Relaxed point defects in PtZn6O8 (C2/m)

Each is one defect in a periodic cell, named by the atoms that it adds and removes. Nearby atoms may have rearranged, and its site needn't be the most stable one. Unless it was free, the lattice is the bulk crystal's, which may come from another functional.

One O vacancy (O47Pt6Zn36, charge +1, atomic moments summing to 0.6 μB), loosely relaxed in r2SCAN:
89
Lattice="0 9.5919 0 1.3489 0 -9.5792 -11.7209 4.7959 0.1385" pbc="T T T"
Pt -10.369 4.795 -9.439
Zn -7.156 4.787 -9.383
Zn -7.028 7.99 -9.323
Zn -7.026 11.178 -9.322
O -2.137 1.607 -8.545
O 0.794 1.598 -8.475
O -2.128 4.802 -8.547
O 0.792 4.795 -8.485
O -2.141 7.996 -8.545
O 0.791 7.99 -8.475
O -8.722 7.991 -8.251
O -8.721 11.184 -8.253
O -8.714 4.79 -8.221
O -5.74 7.95 -7.873
O -5.736 11.228 -7.874
Zn -3.771 8.011 -7.554
Zn -3.766 11.178 -7.553
Zn -3.617 4.797 -7.382
Zn -0.687 1.595 -7.155
Zn -0.654 4.795 -7.153
Zn -0.689 7.998 -7.156
Zn -9.017 6.41 -7.073
Zn -9.013 9.589 -7.082
Zn -9.018 12.763 -7.073
Zn -5.918 3.193 -6.681
Zn -5.917 6.393 -6.678
Zn -5.945 9.59 -6.73
O -3.993 3.212 -6.368
O -3.993 6.382 -6.367
O -3.98 9.594 -6.375
O -0.989 3.199 -5.988
O -0.989 6.393 -5.989
O -0.979 9.592 -5.983
O -10.489 6.393 -5.759
O -10.493 9.591 -5.763
O -10.49 12.789 -5.759
O -7.541 6.376 -5.703
O -7.557 9.585 -5.696
O -7.542 12.793 -5.703
Zn -2.666 3.194 -4.894
Zn -2.664 6.405 -4.895
Zn -2.688 9.597 -4.924
Pt 0.668 3.195 -4.794
Pt 0.667 6.394 -4.793
Pt 0.67 9.592 -4.791
Zn -7.695 4.788 -4.525
Zn -7.694 7.989 -4.532
Zn -7.692 11.179 -4.531
O -2.828 1.599 -3.765
O -2.824 4.799 -3.768
O -2.828 8 -3.767
O 0.111 1.598 -3.684
O 0.108 4.794 -3.689
O 0.112 7.992 -3.684
O -9.395 4.793 -3.458
O -9.4 7.99 -3.467
O -9.4 11.188 -3.467
O -6.401 4.793 -3.098
O -6.41 7.986 -3.093
O -6.409 11.192 -3.092
Zn -4.431 4.798 -2.715
Zn -4.438 7.996 -2.715
Zn -4.438 11.191 -2.713
Zn -1.369 1.599 -2.373
Zn -1.365 4.798 -2.368
Zn -1.369 7.997 -2.373
Zn -9.685 6.398 -2.3
Zn -9.682 9.589 -2.291
Zn -9.684 12.781 -2.3
Zn -6.6 3.198 -1.935
Zn -6.602 6.387 -1.937
Zn -6.611 9.588 -1.938
O -4.637 3.199 -1.56
O -4.638 6.395 -1.56
O -4.643 9.592 -1.557
O -1.644 3.196 -1.202
O -1.645 6.4 -1.202
O -1.638 9.594 -1.194
O -11.143 6.39 -0.964
O -11.157 9.591 -0.974
O -11.142 12.792 -0.965
O -8.214 6.373 -0.878
O -8.227 9.585 -0.894
O -8.215 12.796 -0.879
Zn -3.345 3.2 -0.129
Zn -3.347 6.405 -0.128
Zn -3.349 9.599 -0.125
Pt -11.718 7.992 0.131
Pt -11.717 11.19 0.13

One Zn vacancy (O48Pt6Zn35, charge -2), loosely relaxed in r2SCAN:
89
Lattice="0 9.5919 0 1.3489 0 -9.5792 -11.7209 4.7959 0.1385" pbc="T T T"
Pt -10.372 4.798 -9.424
Zn -7.082 4.796 -9.303
Zn -7.074 8.008 -9.328
Zn -7.073 11.169 -9.329
O 0.66 4.797 -8.605
O -2.145 1.605 -8.537
O 0.755 1.611 -8.489
O -2.158 4.806 -8.49
O -2.148 7.999 -8.533
O 0.752 7.984 -8.49
O -8.717 7.93 -8.337
O -8.716 11.257 -8.339
O -8.75 4.796 -8.197
O -5.748 4.794 -7.884
O -5.717 7.985 -7.929
O -5.712 11.2 -7.934
Zn -3.785 4.802 -7.489
Zn -3.775 7.999 -7.507
Zn -3.77 11.192 -7.509
Zn -0.683 1.606 -7.147
Zn -0.589 4.805 -7.141
Zn -9.008 6.496 -7.082
Zn -0.683 7.991 -7.145
Zn -9.009 12.686 -7.084
Zn -6.019 9.595 -6.798
Zn -5.964 3.174 -6.746
Zn -5.967 6.411 -6.746
O -3.964 9.596 -6.371
O -3.99 3.196 -6.338
O -3.994 6.404 -6.335
O -0.994 3.201 -5.982
O -0.996 6.401 -5.977
O -0.98 9.596 -5.979
O -10.493 6.41 -5.765
O -10.519 9.593 -5.758
O -10.493 12.778 -5.765
O -7.554 6.383 -5.676
O -7.553 12.79 -5.678
O -7.329 9.589 -5.497
Zn -2.684 3.205 -4.912
Zn -2.688 6.406 -4.91
Zn -2.699 9.603 -4.918
Pt 0.66 3.214 -4.79
Pt 0.661 6.382 -4.791
Pt -11.039 4.797 -4.659
Zn -7.679 4.788 -4.533
Zn -7.679 8.005 -4.539
Zn -7.681 11.171 -4.535
O -2.826 1.605 -3.752
O -2.828 4.803 -3.761
O -2.824 8.004 -3.754
O 0.115 1.575 -3.676
O 0.096 4.798 -3.681
O 0.115 8.019 -3.675
O -9.387 4.795 -3.468
O -9.401 7.992 -3.465
O -9.403 11.19 -3.461
O -6.384 4.796 -3.084
O -6.392 7.953 -3.048
O -6.397 11.231 -3.042
Zn -4.423 4.796 -2.697
Zn -4.43 7.977 -2.7
Zn -4.436 11.21 -2.7
Zn -1.355 1.598 -2.359
Zn -1.365 4.798 -2.356
Zn -1.354 7.999 -2.36
Zn -9.683 6.395 -2.293
Zn -9.672 9.589 -2.298
Zn -9.685 12.789 -2.292
Zn -6.599 9.588 -1.96
Zn -6.6 3.217 -1.886
Zn -6.596 6.377 -1.889
O -4.622 9.592 -1.56
O -4.625 3.211 -1.519
O -4.622 6.383 -1.522
O -1.675 3.2 -1.223
O -1.676 6.398 -1.225
O -1.652 9.595 -1.192
O -11.142 6.377 -0.96
O -11.14 9.594 -0.979
O -11.143 12.812 -0.961
O -8.23 6.375 -0.903
O -8.21 9.589 -0.925
O -8.233 12.808 -0.901
Zn -3.314 3.231 -0.083
Zn -3.314 6.381 -0.085
Zn -3.346 9.596 -0.111
Pt -11.711 7.998 0.125
Pt -11.712 11.19 0.124

One Zn vacancy (O48Pt6Zn35, charge -1, atomic moments summing to 0.9 μB), loosely relaxed in r2SCAN:
89
Lattice="0 9.5919 0 1.3489 0 -9.5792 -11.7209 4.7959 0.1385" pbc="T T T"
Pt 1.345 0.002 -9.562
Pt -10.351 7.999 -9.426
Pt -10.348 11.187 -9.429
Zn -7.074 4.795 -9.298
Zn -7.053 7.999 -9.334
Zn -7.051 11.178 -9.333
O 0.665 4.799 -8.627
O -2.141 1.602 -8.539
O 0.749 1.608 -8.487
O -2.124 4.801 -8.51
O -2.142 8 -8.539
O 0.75 7.987 -8.486
O -8.721 7.896 -8.347
O -8.721 11.293 -8.348
O -8.754 4.797 -8.193
O -5.734 4.797 -7.892
O -5.725 7.983 -7.925
O -5.723 11.206 -7.925
Zn -3.764 4.8 -7.503
Zn -3.778 8.002 -7.522
Zn -3.776 11.191 -7.521
Zn -0.698 1.601 -7.137
Zn -0.62 4.804 -7.122
Zn -9.002 6.472 -7.056
Zn -0.698 7.999 -7.138
Zn -8.999 12.716 -7.054
Zn -6.014 9.594 -6.793
Zn -5.952 3.189 -6.74
Zn -5.958 6.405 -6.744
O -3.979 3.199 -6.352
O -3.982 6.401 -6.353
O -3.97 9.596 -6.38
O -0.993 3.2 -5.975
O -0.994 6.404 -5.972
O -0.985 9.596 -5.966
O -10.503 6.401 -5.762
O -10.515 9.595 -5.771
O -10.501 12.785 -5.761
O -7.549 6.383 -5.675
O -7.546 12.794 -5.675
O -7.365 9.589 -5.526
Zn -2.694 3.205 -4.913
Zn -2.697 6.407 -4.914
Zn -2.718 9.602 -4.921
Pt 0.67 3.213 -4.797
Pt 0.669 6.382 -4.795
Pt -11.046 4.797 -4.644
Zn -7.678 4.79 -4.527
Zn -7.678 8.008 -4.542
Zn -7.678 11.169 -4.541
O -2.832 1.606 -3.754
O -2.826 4.805 -3.759
O -2.83 8.002 -3.754
O 0.125 1.588 -3.662
O 0.109 4.796 -3.676
O 0.128 8.007 -3.659
O -9.391 4.793 -3.462
O -9.4 7.992 -3.467
O -9.4 11.185 -3.465
O -6.392 4.796 -3.078
O -6.405 7.957 -3.048
O -6.408 11.224 -3.045
Zn -4.43 4.798 -2.705
Zn -4.443 7.981 -2.707
Zn -4.447 11.207 -2.706
Zn -1.371 1.6 -2.377
Zn -1.368 4.8 -2.369
Zn -1.371 7.999 -2.376
Zn -9.679 6.397 -2.298
Zn -9.652 9.587 -2.302
Zn -9.679 12.78 -2.297
Zn -6.601 9.589 -1.953
Zn -6.611 3.213 -1.893
Zn -6.605 6.378 -1.893
O -4.623 9.593 -1.563
O -4.631 3.211 -1.531
O -4.626 6.385 -1.532
O -1.647 3.201 -1.212
O -1.647 6.398 -1.21
O -1.641 9.596 -1.203
O -11.118 9.593 -0.961
O -11.138 6.408 -0.931
O -8.242 6.371 -0.904
O -8.212 9.589 -0.914
O -11.14 12.78 -0.931
O -8.245 12.808 -0.9
Zn -3.333 3.21 -0.101
Zn -3.333 6.392 -0.099
Zn -3.348 9.597 -0.118

One Pt vacancy (O48Pt5Zn36, charge -4), loosely relaxed in r2SCAN:
89
Lattice="0 9.5919 0 1.3489 0 -9.5792 -11.7209 4.7959 0.1385" pbc="T T T"
Zn -7.048 4.79 -9.385
Zn -7.029 7.978 -9.361
Pt -10.371 11.174 -9.439
Zn -7.029 11.198 -9.36
O -2.209 1.613 -8.498
O -2.117 4.8 -8.516
O -2.208 7.989 -8.499
O 0.787 1.773 -8.383
O 0.808 4.798 -8.404
O 0.791 7.829 -8.378
O -8.688 8.025 -8.292
O -8.686 11.161 -8.289
O -8.299 4.795 -7.981
O -5.555 4.797 -8.046
O -5.737 7.989 -7.902
O -5.736 11.196 -7.902
Zn -3.693 4.799 -7.445
Zn -3.789 7.982 -7.43
Zn -3.789 11.207 -7.427
Zn -9.17 6.312 -7.277
Zn -9.164 12.871 -7.266
Zn -0.657 1.627 -7.181
Zn -0.656 7.977 -7.182
Zn -0.644 4.796 -7.13
Zn -9.022 9.593 -7.1
Zn -6.015 3.286 -6.851
Zn -6.017 6.306 -6.85
Zn -5.951 9.593 -6.748
O -4.012 3.216 -6.299
O -4.014 6.381 -6.301
O -3.99 9.593 -6.291
O -1.002 3.208 -5.954
O -1.002 6.391 -5.958
O -0.973 9.597 -6.009
O -10.413 6.386 -5.706
O -7.538 6.407 -5.705
O -10.439 9.595 -5.721
O -7.55 9.588 -5.707
O -10.412 12.795 -5.704
O -7.535 12.773 -5.702
Zn -2.693 3.185 -4.864
Zn -2.695 6.421 -4.866
Pt 0.676 3.185 -4.793
Pt 0.671 6.41 -4.789
Zn -2.643 9.594 -4.839
Pt 0.674 9.586 -4.791
Zn -7.73 4.796 -4.602
Zn -7.678 7.969 -4.575
Zn -7.679 11.206 -4.577
O -2.838 1.617 -3.74
O 0.042 1.591 -3.74
O -2.823 4.802 -3.734
O 0.066 4.794 -3.721
O -2.835 7.983 -3.737
O 0.038 7.999 -3.732
O -9.372 7.997 -3.483
O -9.372 11.179 -3.487
O -9.401 4.792 -3.433
O -6.384 4.796 -3.15
O -6.359 8.009 -3.141
O -6.36 11.174 -3.143
Zn -4.422 4.796 -2.693
Zn -4.356 8.083 -2.592
Zn -4.356 11.103 -2.591
Zn -1.35 4.798 -2.341
Zn -9.716 6.411 -2.259
Zn -9.73 9.591 -2.311
Zn -9.717 12.76 -2.262
Zn -1.206 1.52 -2.176
Zn -1.203 8.082 -2.164
Zn -6.585 3.182 -2.015
Zn -6.585 6.407 -2.011
Zn -6.679 9.592 -1.996
O -4.637 3.193 -1.54
O -4.636 6.4 -1.54
O -2.075 9.599 -1.461
O -4.817 9.592 -1.395
O -1.686 3.23 -1.153
O -1.684 6.367 -1.149
O -11.164 6.565 -1.065
O -11.159 12.624 -1.058
O -11.181 9.597 -1.037
O -8.165 6.4 -0.942
O -8.255 9.589 -0.926
O -8.164 12.776 -0.944
Zn -3.344 3.19 -0.082
Zn -3.344 6.411 -0.082
Zn -3.325 9.598 -0.056
Pt 0 3.221 -0.004

One Pt vacancy (O48Pt5Zn36, charge -3, atomic moments summing to 0.9 μB), loosely relaxed in r2SCAN:
89
Lattice="0 9.5919 0 1.3489 0 -9.5792 -11.7209 4.7959 0.1385" pbc="T T T"
Pt 1.349 3.218 -9.578
Zn -7.049 4.793 -9.37
Zn -7.011 7.979 -9.36
Zn -7.015 11.199 -9.36
O -2.203 1.607 -8.502
O -2.119 4.799 -8.512
O -2.202 7.992 -8.5
O 0.81 4.797 -8.424
O 0.792 7.757 -8.351
O 0.792 1.842 -8.342
O -8.685 8.02 -8.298
O -8.688 11.166 -8.298
O -8.391 4.798 -8.05
O -5.585 4.795 -8.012
O -5.734 7.99 -7.895
O -5.736 11.193 -7.895
Zn -3.706 4.792 -7.451
Zn -3.786 7.986 -7.432
Zn -3.787 11.2 -7.433
Zn -0.688 1.617 -7.168
Zn -9.133 6.324 -7.232
Zn -0.683 7.981 -7.17
Zn -9.135 12.863 -7.235
Zn -0.653 4.794 -7.13
Zn -9.013 9.593 -7.103
Zn -5.998 3.269 -6.82
Zn -5.998 6.322 -6.822
Zn -5.949 9.592 -6.74
O -4.003 3.208 -6.298
O -4.003 6.381 -6.302
O -3.988 9.593 -6.285
O -0.997 3.202 -5.953
O -0.998 6.392 -5.958
O -0.974 9.595 -6.001
O -10.43 6.389 -5.71
O -7.551 6.407 -5.712
O -10.459 9.593 -5.742
O -7.557 9.59 -5.709
O -10.435 12.795 -5.717
O -7.551 12.777 -5.713
Zn -2.692 3.183 -4.862
Zn -2.693 6.418 -4.866
Pt 0.675 3.194 -4.79
Pt 0.672 6.401 -4.79
Zn -2.651 9.594 -4.839
Pt 0.674 9.59 -4.791
Zn -7.722 4.796 -4.603
Zn -7.68 7.972 -4.575
Zn -7.68 11.209 -4.579
O -2.822 1.614 -3.729
O 0.064 1.592 -3.727
O -2.816 4.8 -3.731
O 0.086 4.797 -3.7
O -2.822 7.983 -3.729
O 0.056 7.999 -3.73
O -9.375 7.998 -3.484
O -9.376 11.187 -3.489
O -9.399 4.794 -3.44
O -6.385 4.797 -3.156
O -6.37 8.009 -3.139
O -6.369 11.183 -3.144
Zn -4.424 4.798 -2.701
Zn -4.374 8.069 -2.62
Zn -4.375 11.122 -2.621
Zn -1.36 4.796 -2.338
Zn -9.688 6.408 -2.272
Zn -9.72 9.596 -2.312
Zn -9.685 12.772 -2.274
Zn -1.237 1.527 -2.209
Zn -1.24 8.065 -2.208
Zn -6.586 3.19 -2.009
Zn -6.586 6.404 -2.009
Zn -6.667 9.598 -1.992
O -4.638 3.197 -1.546
O -4.639 6.4 -1.546
O -4.788 9.596 -1.429
O -1.982 9.593 -1.392
O -1.685 3.222 -1.144
O -1.688 6.369 -1.142
O -11.164 6.634 -1.092
O -11.165 12.549 -1.098
O -11.182 9.593 -1.017
O -8.171 6.397 -0.941
O -8.254 9.591 -0.93
O -8.171 12.782 -0.94
Zn -3.357 3.19 -0.082
Zn -3.362 6.411 -0.081
Zn -3.323 9.595 -0.072
Pt 0 6.375 -0.002

One interstitial O atom (O49Pt6Zn36, charge -2), loosely relaxed in r2SCAN:
91
Lattice="0 9.5919 0 1.3489 0 -9.5792 -11.7209 4.7959 0.1385" pbc="T T T"
Zn -7.013 11.183 -9.294
Zn -6.958 4.81 -9.247
Zn -6.962 7.968 -9.247
O -2.138 1.608 -8.656
O -2.058 4.749 -8.682
O -2.06 8.057 -8.687
O 0.816 1.595 -8.518
O 0.816 4.795 -8.497
O 0.813 7.987 -8.494
O -8.71 4.781 -8.254
O -8.712 7.994 -8.253
O -8.71 11.183 -8.234
O -5.713 11.199 -7.862
O -5.702 4.853 -7.79
O -5.704 7.958 -7.792
Zn -3.722 4.74 -7.699
Zn -3.723 8.073 -7.703
Zn -3.726 11.199 -7.567
Zn -0.685 1.594 -7.239
Zn -0.708 4.83 -7.202
Zn -0.72 7.943 -7.202
Zn -8.95 6.386 -7.09
Zn -8.966 9.578 -7.075
Zn -8.967 12.79 -7.076
O -3.521 6.407 -6.794
Zn -5.887 3.225 -6.696
Zn -5.892 9.582 -6.694
O -3.906 3.204 -6.416
Zn -5.602 6.408 -6.353
O -3.91 9.604 -6.413
O -0.933 3.192 -6.068
O -0.936 9.587 -6.069
O -0.907 6.386 -5.989
O -10.478 6.386 -5.804
O -10.445 9.583 -5.777
O -10.444 12.784 -5.781
O -7.563 6.391 -5.725
O -7.522 9.589 -5.677
O -7.519 12.786 -5.68
Zn -2.62 3.227 -4.966
Zn -2.887 6.396 -4.961
Zn -2.623 9.575 -4.965
Pt -11.027 7.983 -4.688
Pt -10.999 11.189 -4.672
Pt -11.027 14.376 -4.693
Zn -7.657 4.839 -4.546
O -4.897 6.392 -4.502
Zn -7.658 7.941 -4.545
Zn -7.676 11.187 -4.525
O -2.78 1.605 -3.84
O -2.731 4.752 -3.786
O -2.738 8.044 -3.787
O 0.127 1.589 -3.731
O 0.168 4.789 -3.706
O 0.165 7.986 -3.702
O -9.406 4.796 -3.478
O -9.405 7.976 -3.476
O -9.355 11.182 -3.431
O -6.397 11.193 -3.09
O -6.608 4.751 -2.961
Zn -4.576 4.952 -3.05
Zn -4.578 7.836 -3.047
O -6.605 8.04 -2.963
Zn -4.41 11.193 -2.818
Zn -1.351 1.597 -2.435
Zn -1.354 4.799 -2.419
Zn -1.357 7.985 -2.418
Zn -9.631 6.385 -2.294
Zn -9.618 9.565 -2.287
Zn -9.619 12.8 -2.288
Zn -6.567 3.164 -1.869
Zn -6.618 6.394 -1.874
Zn -6.566 9.626 -1.869
O -4.593 3.249 -1.726
O -4.595 9.549 -1.725
O -4.671 6.395 -1.583
O -1.585 3.183 -1.256
O -1.586 9.603 -1.256
O -1.6 6.392 -1.232
O -11.122 6.39 -0.994
O -11.117 9.591 -0.988
O -11.118 12.784 -0.988
O -8.249 6.39 -0.837
O -8.203 9.583 -0.838
O -8.204 12.787 -0.837
Zn -3.334 3.2 -0.277
Zn -3.337 9.609 -0.279
Zn -3.356 6.403 -0.204
Pt -11.691 4.785 0.109
Pt -11.692 7.996 0.109
Pt -11.689 11.19 0.112

One interstitial O atom (O49Pt6Zn36, charge -1, atomic moments summing to 0.9 μB), loosely relaxed in r2SCAN:
91
Lattice="0 9.5919 0 1.3489 0 -9.5792 -11.7209 4.7959 0.1385" pbc="T T T"
Zn -6.963 4.804 -9.255
Zn -6.967 7.969 -9.261
Zn -7.007 11.181 -9.316
O -2.09 4.777 -8.653
O -2.088 8.028 -8.653
O -2.139 1.606 -8.645
O 0.815 1.599 -8.508
O 0.81 4.795 -8.497
O 0.813 7.994 -8.5
O -8.705 4.784 -8.257
O -8.705 7.997 -8.256
O -8.705 11.187 -8.251
O -5.709 11.187 -7.88
O -5.702 4.836 -7.795
O -5.703 7.955 -7.804
Zn -3.731 4.729 -7.662
Zn -3.732 8.069 -7.668
Zn -3.728 11.19 -7.561
Zn -0.684 1.601 -7.229
Zn -0.697 4.822 -7.199
Zn -0.693 7.968 -7.2
Zn -8.963 6.39 -7.096
Zn -8.976 9.586 -7.085
Zn -8.976 12.787 -7.085
Zn -5.899 3.195 -6.705
O -3.617 6.399 -6.675
Zn -5.899 9.585 -6.702
O -3.918 3.194 -6.402
Zn -5.71 6.401 -6.439
O -3.918 9.595 -6.4
O -0.941 3.198 -6.059
O -0.938 9.592 -6.059
O -0.93 6.396 -5.991
O -10.473 6.393 -5.796
O -10.45 9.593 -5.777
O -10.45 12.789 -5.778
O -7.565 6.39 -5.718
O -7.527 9.59 -5.688
O -7.527 12.777 -5.688
Zn -2.626 3.202 -4.958
Zn -2.623 9.588 -4.957
Zn -2.756 6.394 -4.945
Pt -11.032 4.798 -4.683
Pt -11.037 7.991 -4.691
Pt -11.016 11.192 -4.666
Zn -7.688 4.814 -4.559
O -4.843 6.402 -4.586
Zn -7.685 7.962 -4.556
Zn -7.676 11.182 -4.528
O -2.787 1.6 -3.818
O -2.732 4.756 -3.793
O -2.733 8.033 -3.795
O 0.125 1.599 -3.724
O 0.165 4.793 -3.703
O 0.162 7.994 -3.703
O -9.399 4.798 -3.473
O -9.4 7.982 -3.477
O -9.364 11.186 -3.447
O -6.397 11.189 -3.087
O -6.53 4.78 -3.033
Zn -4.525 4.907 -3.008
Zn -4.526 7.886 -3.004
O -6.531 8.005 -3.027
Zn -4.413 11.193 -2.79
Zn -1.35 1.598 -2.419
Zn -1.347 4.793 -2.413
Zn -1.348 7.99 -2.413
Zn -9.633 6.391 -2.293
Zn -9.627 9.574 -2.291
Zn -9.632 12.796 -2.289
Zn -6.571 3.186 -1.902
Zn -6.603 6.39 -1.877
Zn -6.565 9.6 -1.9
O -4.594 3.252 -1.705
O -4.589 9.539 -1.707
O -4.644 6.395 -1.624
O -1.596 3.189 -1.243
O -1.607 6.393 -1.235
O -1.595 9.599 -1.245
O -11.123 6.396 -0.995
O -11.122 9.594 -0.989
O -11.126 12.786 -0.986
O -8.227 6.385 -0.853
O -8.193 9.572 -0.863
O -8.196 12.795 -0.86
Zn -3.336 3.207 -0.251
Zn -3.334 9.601 -0.251
Zn -3.349 6.404 -0.213
Pt -11.694 4.799 0.113
Pt -11.692 7.995 0.114
Pt -11.701 11.187 0.121

One interstitial Zn atom (O48Pt6Zn37, charge +2), loosely relaxed in r2SCAN:
91
Lattice="0 9.5919 0 1.3489 0 -9.5792 -11.7209 4.7959 0.1385" pbc="T T T"
Pt 1.33 3.194 -9.57
Pt 1.335 9.591 -9.568
Zn -7.15 4.714 -9.359
Zn -4.888 6.391 -9.357
Zn -7.152 8.062 -9.363
Zn -7.038 11.187 -9.346
O -2.141 1.606 -8.504
O 0.78 1.597 -8.454
O -2.12 4.803 -8.516
O 0.78 4.799 -8.474
O -2.121 7.999 -8.517
O 0.779 7.986 -8.475
O -8.732 11.188 -8.276
O -8.732 4.792 -8.23
O -8.733 7.991 -8.232
O -5.591 4.941 -8.091
O -5.592 7.845 -8.093
O -5.712 11.192 -7.933
Zn -3.752 11.193 -7.489
Zn -3.62 4.779 -7.346
Zn -3.621 8.014 -7.346
Zn -0.702 1.599 -7.116
Zn -0.665 4.783 -7.121
Zn -9.048 6.391 -7.071
Zn -0.667 7.999 -7.121
Zn -9.047 9.611 -7.092
Zn -9.048 12.763 -7.09
Zn -5.915 3.216 -6.806
Zn -5.913 9.571 -6.813
Zn -5.907 6.389 -6.651
O -4.005 3.198 -6.31
O -3.977 6.396 -6.28
O -4.003 9.596 -6.312
O -1.017 6.392 -5.955
O -1.018 3.203 -5.933
O -1.016 9.585 -5.937
O -10.503 9.586 -5.753
O -7.526 9.582 -5.786
O -10.505 12.792 -5.753
O -7.529 12.786 -5.782
O -10.513 6.392 -5.745
O -7.549 6.389 -5.715
Zn -2.717 3.216 -4.835
Pt 0.658 3.193 -4.78
Zn -2.674 6.398 -4.817
Pt 0.656 6.392 -4.788
Zn -2.715 9.587 -4.839
Pt 0.655 9.592 -4.776
Zn -7.738 4.741 -4.605
Zn -7.739 8.035 -4.608
Zn -7.664 11.181 -4.595
O -2.847 1.604 -3.716
O 0.098 1.597 -3.66
O -2.894 4.82 -3.656
O 0.102 4.796 -3.676
O -2.896 7.98 -3.661
O 0.099 7.987 -3.677
O -9.389 4.795 -3.462
O -9.389 7.982 -3.462
O -9.38 11.185 -3.512
O -6.403 4.744 -3.172
O -6.403 8.037 -3.174
O -6.415 11.188 -3.125
Zn -4.46 11.195 -2.681
Zn -4.49 4.81 -2.591
Zn -4.49 7.98 -2.593
Zn -6.871 6.391 -2.36
Zn -1.387 1.604 -2.343
Zn -1.364 4.781 -2.347
Zn -9.747 6.388 -2.304
Zn -1.369 8.016 -2.348
Zn -9.714 9.609 -2.318
Zn -9.717 12.759 -2.318
Zn -6.64 9.613 -1.953
Zn -6.638 3.167 -1.949
O -4.69 3.198 -1.499
O -4.692 9.594 -1.504
O -1.665 3.195 -1.17
O -4.916 6.393 -1.238
O -1.674 6.399 -1.205
O -1.666 9.603 -1.169
O -11.171 9.584 -0.966
O -11.175 12.794 -0.967
O -11.141 6.394 -0.939
O -8.138 6.388 -0.871
O -8.258 9.598 -0.933
O -8.26 12.774 -0.935
Zn -3.362 3.192 -0.088
Zn -3.253 6.402 -0.059
Zn -3.369 9.613 -0.089
Pt -0.011 6.391 -0.012

One interstitial Pt atom (O48Pt7Zn36, charge +2), loosely relaxed in r2SCAN:
91
Lattice="0 9.5919 0 1.3489 0 -9.5792 -11.7209 4.7959 0.1385" pbc="T T T"
Pt -10.37 4.798 -9.434
Pt -10.34 7.996 -9.425
Zn -6.974 4.823 -9.259
Zn -7.146 8.146 -9.31
Zn -7.02 11.253 -9.323
O -2.652 7.886 -8.835
O -2.104 1.52 -8.56
O 0.615 7.997 -8.565
O 0.812 1.603 -8.464
O -2.121 4.739 -8.532
O 0.769 4.793 -8.491
O -8.746 11.212 -8.261
O -8.721 4.778 -8.247
O -8.728 8.008 -8.202
O -5.678 7.91 -7.941
O -5.698 11.166 -7.917
O -5.75 4.756 -7.784
Zn -3.785 4.805 -7.562
Zn -3.73 11.185 -7.552
Zn -0.68 1.608 -7.156
Zn -0.683 4.77 -7.145
Zn -9.017 6.377 -7.076
Zn -3.55 7.968 -7.113
Zn -9.02 9.631 -7.081
Zn -8.932 12.785 -7.083
Zn -0.502 7.99 -7.024
Zn -5.887 9.588 -6.771
Zn -5.881 3.134 -6.674
Zn -5.916 6.354 -6.653
O -3.918 3.18 -6.392
O -3.951 9.628 -6.295
O -3.962 6.326 -6.236
O -0.967 3.195 -5.965
O -0.973 6.395 -5.995
O -0.971 9.583 -5.983
O -10.475 9.584 -5.754
O -7.517 9.596 -5.765
O -10.425 12.801 -5.762
O -10.491 6.404 -5.747
O -7.568 6.381 -5.688
O -7.526 12.733 -5.694
Zn -2.693 3.238 -4.92
Pt 0.671 3.205 -4.783
Zn -2.627 6.361 -4.83
Zn -2.647 9.646 -4.847
Pt -11.021 11.191 -4.654
Zn -7.707 4.735 -4.597
Pt -11.03 4.8 -4.648
Zn -7.735 8.03 -4.622
Zn -7.656 11.149 -4.53
O -2.823 1.655 -3.757
O -2.787 8.003 -3.754
O 0.088 1.592 -3.672
O -2.837 4.793 -3.687
O 0.123 4.812 -3.685
O 0.146 7.993 -3.685
O -9.382 11.199 -3.479
O -9.375 4.812 -3.448
O -9.379 7.994 -3.443
O -6.406 4.749 -3.15
O -6.392 8.06 -3.221
O -6.434 11.206 -3.06
Zn -4.44 8.033 -2.79
Zn -4.472 11.258 -2.778
Zn -4.471 4.793 -2.688
Zn -1.416 1.603 -2.365
Zn -1.341 4.761 -2.364
Zn -9.809 6.402 -2.379
Zn -1.342 8.016 -2.366
Zn -6.804 6.416 -2.345
Zn -9.674 9.625 -2.3
Zn -9.681 12.783 -2.28
Zn -6.627 3.194 -1.894
Zn -6.576 9.579 -1.892
O -4.609 9.636 -1.672
O -4.657 3.221 -1.53
O -4.686 6.466 -1.518
O -1.611 3.177 -1.184
O -1.631 6.382 -1.239
O -1.64 9.613 -1.193
O -11.125 9.596 -0.951
O -11.176 12.792 -0.972
O -10.993 6.386 -0.882
O -8.235 9.654 -0.916
O -8.252 12.865 -0.884
O -7.763 6.499 -0.645
Zn -3.393 9.567 -0.191
Zn -3.335 3.134 -0.121
Zn -3.22 6.25 -0.138
Pt -0.012 6.393 -0.019
Pt -5.865 7.204 0.05
